Relaxed crystal structures

K2MoBr6 (I4/m), relaxed in r2SCAN+U:
{"group": "I4/m", "cell": {"a": 7.102, "c": 11.397}, "sites": [["K", "4d", 0, 0.5, 0.25], ["Mo", "2a", 0, 0, 0], ["Br", "4e", 0, 0, 0.2294], ["Br", "8h", 0.188, 0.3043, 0]]}

ScMoBr6 (Pmma), relaxed in r2SCAN+U:
{"group": "Pmma", "cell": {"a": 6.592, "b": 11.834, "c": 6.834}, "sites": [["Mo", "2a", 0, 0, 0], ["Sc", "2d", 0, 0.5, 0.5], ["Br", "2e", 0.25, 0, 0.3005], ["Br", "4k", 0.25, 0.1502, 0.8496], ["Br", "2f", 0.25, 0.5, 0.8044], ["Br", "4k", 0.25, 0.6523, 0.3479]]}

MoBr3 (Pm-3m), relaxed in r2SCAN+U:
{"group": "Pm-3m", "cell": {"a": 5.234}, "sites": [["Mo", "1a", 0, 0, 0], ["Br", "3d", 0.5, 0, 0]]}

MoIBr2 (Cmcm), relaxed in HSE06:
{"group": "Cmcm", "cell": {"a": 12.822, "b": 7.732, "c": 6.376}, "sites": [["Mo", "4a", 0, 0, 0], ["I", "4c", 0, 0.2959, 0.25], ["Br", "8g", 0.1396, -0.1269, 0.25]]}
